Computed properties of Ga3SbS4 (I4/mmm)

The formula and the starting structure were drawn at random, so another structure may well be more stable.

Method
We optimised the atoms and lattice with plane-wave PBEsol in GPAW, keeping the symmetry. For comparison we relaxed it with the machine-learned potential MACE-MPA-0.

Computing times, on virtual CPUs of a shared server
Method | k-points | One run
PBEsol (GPAW) | 9×9×9 | 4.9 min on 2 CPUs
MACE-MPA-0 | n/a | under 1 s on 1 CPU
One run is the wall time to compute the 8-atom cell from scratch, at fixed geometry with those k-points, plus any analysis of its bands, orbitals and charges, which differs between methods.

The density of states is a broadened average over interpolated bands, and can be 20% or more from the value at the Fermi level itself. The formation energy's elemental references include the S8 molecule.

Properties
Formation energy (eV/atom): PBEsol gives −0.357, MACE-MPA-0 gives −0.293
Volume per atom (Å³): PBEsol gives 19.24, MACE-MPA-0 gives 21.07
Bulk modulus (GPa): PBEsol gives 72, MACE-MPA-0 gives 58
Density of states at E_F (states/eV per atom): PBEsol gives 0.46
Shear modulus (GPa): PBEsol gives 25, MACE-MPA-0 gives 23
Highest phonon at Γ (cm⁻¹): PBEsol gives 199, MACE-MPA-0 gives 209

It has no band gap in PBEsol, and the states at the Fermi level are mainly S p and Ga s. With 12×12×12 k-points in place of 9×9×9, PBEsol gives a density of states at E_F of 0.42 states/eV per atom.

Stability
At 0 K, PBEsol finds no imaginary vibration at the zone centre, though MACE-MPA-0 finds it unstable, with imaginary vibration at the zone centre (down to 77i cm⁻¹).

Structure
data_Ga3SbS4
_symmetry_space_group_name_H-M 'I4/mmm'
_symmetry_Int_Tables_number 139
_cell_length_a 5.384
_cell_length_b 5.384
_cell_length_c 10.62
_cell_angle_alpha 90
_cell_angle_beta 90
_cell_angle_gamma 90
loop_
_atom_site_label
_atom_site_fract_x
_atom_site_fract_y
_atom_site_fract_z
S1 0 0.5 0
S2 0 0 0.256
Ga1 0 0.5 0.25
Ga2 0 0 0.5
Sb1 0 0 0